Relaxed structures: P42/nmc Zn3P2(101) on F-43m InP(111)B

1 cell of Zn3P2(101) on 8 of InP(111)B, with [010] along [10-1]; the film is strained by +4.1% and +4.1% in the plane and −2.2% along its normal. The learned potential PET-MAD placed the film on the substrate, for up to three pairs of terminations. DFT then relaxed up to 6 Å on each side of the interface, with the rest of the substrate held and the rest of the film rigid, and the same atoms of each slab alone.

The interface (In56P120Zn96), relaxed in r2SCAN+rVV10:
272
Lattice="8.3241 0 0 0 14.4177 0 0 0 64" pbc="T T F"
P 6.245 6.01 7.549
P 2.083 13.219 7.549
In 6.247 3.839 9.117
In 4.372 7.098 9.123
In 8.122 7.091 9.124
In 2.085 11.048 9.117
In 0.21 14.307 9.123
In 3.959 14.3 9.124
P 6.247 1.202 9.706
P 2.085 8.411 9.706
In 2.088 3.614 10.008
In 6.25 10.823 10.008
P 2.087 1.191 10.298
P 4.189 4.822 10.298
P 8.31 4.817 10.297
P 6.249 8.4 10.298
P 0.026 12.03 10.298
P 4.149 12.025 10.297
In 6.242 1.203 12.486
In 2.08 8.412 12.486
In 2.081 1.203 12.823
In 0.002 4.806 12.822
In 4.161 4.806 12.824
In 6.243 8.412 12.823
In 4.164 12.015 12.822
In 8.323 12.015 12.824
P 0 2.403 13.583
P 4.162 2.403 13.583
P 2.081 6.007 13.583
P 6.243 6.007 13.583
P 0 9.612 13.583
P 4.162 9.612 13.583
P 2.081 13.216 13.583
P 6.243 13.216 13.583
In 0 2.403 16.132
In 4.162 2.403 16.132
In 2.081 6.007 16.132
In 6.243 6.007 16.132
In 0 9.612 16.132
In 4.162 9.612 16.132
In 2.081 13.216 16.132
In 6.243 13.216 16.132
P 0 0 16.981
P 4.162 0 16.981
P 2.081 3.604 16.981
P 6.243 3.604 16.981
P 0 7.209 16.981
P 4.162 7.209 16.981
P 2.081 10.813 16.981
P 6.243 10.813 16.981
In 0 0 19.53
In 4.162 0 19.53
In 2.081 3.604 19.53
In 6.243 3.604 19.53
In 0 7.209 19.53
In 4.162 7.209 19.53
In 2.081 10.813 19.53
In 6.243 10.813 19.53
P 2.081 1.202 20.38
P 6.243 1.202 20.38
P 0 4.806 20.38
P 4.162 4.806 20.38
P 2.081 8.41 20.38
P 6.243 8.41 20.38
P 0 12.015 20.38
P 4.162 12.015 20.38
In 2.081 1.202 22.928
In 6.243 1.202 22.928
In 0 4.806 22.928
In 4.162 4.806 22.928
In 2.081 8.41 22.928
In 6.243 8.41 22.928
In 0 12.015 22.928
In 4.162 12.015 22.928
P 0 2.403 23.778
P 4.162 2.403 23.778
P 2.081 6.007 23.778
P 6.243 6.007 23.778
P 0 9.612 23.778
P 4.162 9.612 23.778
P 2.081 13.216 23.778
P 6.243 13.216 23.778
In 8.318 2.334 26.319
In 4.156 2.355 26.334
In 2.092 6.024 26.334
In 6.215 6.025 26.333
In 4.158 9.636 26.318
In 8.316 9.652 26.335
In 2.097 13.233 26.322
In 6.216 13.229 26.32
P 2.043 3.598 27.165
P 6.268 3.6 27.163
P 4.153 7.229 27.16
P 8.314 7.209 27.183
P 2.097 10.837 27.186
P 6.215 10.837 27.192
P 8.318 14.384 27.177
P 4.158 14.388 27.256
In 2.482 3.184 29.622
In 5.83 3.197 29.623
In 8.294 7.936 29.613
In 4.145 7.188 29.704
In 8.319 14.408 29.742
In 2.185 10.957 29.762
In 6.064 10.995 29.77
In 4.17 13.893 29.851
P 8.303 12.017 30.545
P 4.15 4.787 30.637
P 2.179 8.538 30.64
P 6.093 8.562 30.64
P 2.148 0.944 30.667
P 6.172 0.962 30.667
Zn 8.283 11.885 32.868
Zn 2.043 1.46 33.001
Zn 6.245 1.461 33.004
Zn 1.836 8.328 32.994
Zn 6.43 8.337 32.995
Zn 4.147 4.723 33.061
Zn 8.301 4.882 33.385
P 4.14 9.647 33.536
P 8.307 2.497 33.558
P 2.114 6.01 33.598
P 6.172 6.016 33.595
P 6.277 13.248 33.644
P 4.144 2.342 33.661
P 8.304 9.655 33.665
P 1.996 13.245 33.652
Zn 4.134 14.206 34.393
Zn 4.125 7.489 34.506
Zn 2.498 11.081 34.492
Zn 5.722 11.116 34.517
Zn 8.299 13.986 34.641
Zn 8.306 2.897 35.843
Zn 4.139 2.842 35.892
Zn 1.725 5.845 35.901
Zn 6.547 5.853 35.9
Zn 8.274 9.386 35.947
P 4.139 7.198 36.815
P 8.302 7.208 36.816
P 4.139 14.37 36.804
P 8.302 0.052 36.934
P 2.081 3.608 36.877
P 6.2 3.608 36.869
P 2.025 10.793 36.859
P 6.256 10.799 36.862
Zn 4.129 12.026 37.287
Zn 8.306 12.079 37.278
Zn 2.102 1.014 37.355
Zn 6.177 1.011 37.354
Zn 2.371 8.53 37.659
Zn 5.892 8.539 37.661
Zn 4.147 5.042 37.75
Zn 8.283 7.018 39.092
Zn 1.731 3.524 39.193
Zn 6.54 3.524 39.185
Zn 2.026 11.061 39.382
Zn 6.235 11.058 39.386
Zn 8.294 0.022 39.533
Zn 4.129 14.369 39.511
P 2.094 1.253 39.992
P 6.17 1.255 39.988
P 4.136 4.843 40.047
P 8.296 4.881 40.046
P 2.022 8.446 40.005
P 6.25 8.454 40.006
P 4.131 11.976 39.977
P 8.293 12.045 40.024
Zn 4.14 2.641 40.889
Zn 2.393 6.222 40.907
Zn 5.868 6.229 40.911
Zn 4.13 9.29 40.883
Zn 8.3 9.344 40.933
Zn 1.716 1.024 42.33
Zn 6.564 1.024 42.32
Zn 8.29 4.612 42.338
Zn 4.133 12.327 42.298
Zn 8.298 12.385 42.348
P 4.137 2.374 43.181
P 8.299 2.412 43.179
P 2.017 5.993 43.244
P 6.259 6 43.245
P 4.134 9.623 43.209
P 2.087 13.214 43.23
P 6.179 13.218 43.225
P 8.299 9.688 43.255
Zn 4.135 7.231 43.696
Zn 8.303 7.298 43.716
Zn 2.076 10.612 43.849
Zn 6.194 10.604 43.847
Zn 2.371 3.723 44.044
Zn 5.892 3.732 44.046
Zn 4.147 0.235 44.136
Zn 8.283 2.211 45.477
Zn 1.731 13.135 45.578
Zn 6.54 13.135 45.571
Zn 2.026 6.254 45.767
Zn 6.235 6.251 45.772
Zn 4.129 9.562 45.896
Zn 8.294 9.632 45.919
P 4.136 0.036 46.432
P 8.296 0.074 46.431
P 2.022 3.639 46.391
P 6.25 3.647 46.392
P 4.131 7.169 46.363
P 8.293 7.238 46.41
P 2.094 10.864 46.377
P 6.17 10.866 46.373
Zn 2.393 1.415 47.292
Zn 5.868 1.423 47.297
Zn 4.13 4.483 47.269
Zn 8.3 4.537 47.318
Zn 4.14 12.252 47.274
Zn 4.133 7.52 48.684
Zn 8.298 7.578 48.733
Zn 1.716 10.634 48.715
Zn 6.564 10.634 48.705
Zn 8.29 14.222 48.724
P 2.017 1.185 49.63
P 6.259 1.193 49.63
P 4.134 4.816 49.594
P 8.299 4.881 49.641
P 2.087 8.407 49.616
P 6.179 8.411 49.611
P 4.137 11.985 49.566
P 8.299 12.023 49.565
Zn 4.135 2.424 50.082
Zn 8.303 2.491 50.101
Zn 2.076 5.805 50.234
Zn 6.194 5.797 50.232
Zn 2.371 13.334 50.43
Zn 5.892 13.343 50.431
Zn 4.147 9.846 50.521
Zn 8.283 11.821 51.863
Zn 1.731 8.328 51.964
Zn 6.54 8.328 51.956
Zn 2.026 1.447 52.153
Zn 6.235 1.444 52.157
Zn 4.128 4.777 52.259
Zn 8.294 4.823 52.263
P 4.131 2.377 52.621
P 8.293 9.677 52.737
P 8.293 2.45 52.815
P 2.108 6.077 52.789
P 6.153 6.08 52.788
P 4.127 9.624 52.831
P 2.006 13.243 52.755
P 6.263 13.246 52.757
Zn 2.379 11.014 53.715
Zn 5.88 11.01 53.714
Zn 4.131 13.985 53.704
Zn 8.298 14.148 53.741
Zn 4.142 7.433 53.787
Zn 4.137 2.851 54.86
Zn 1.421 5.631 55.02
Zn 6.841 5.63 55.019
Zn 8.289 9.268 54.961
Zn 8.294 3.059 55.092
P 4.135 14.366 56.03
P 8.297 0.045 56.068
P 2.182 3.567 56.097
P 6.086 3.567 56.104
P 1.995 10.835 56.057
P 6.273 10.839 56.054
Zn 2.078 1.067 56.182
Zn 6.191 1.062 56.185
P 4.129 7.248 56.16
P 8.292 7.244 56.201
Zn 4.133 11.962 56.216
Zn 8.297 12.099 56.234
Zn 2.165 8.489 56.314
Zn 6.094 8.49 56.313
Zn 4.136 4.964 56.459
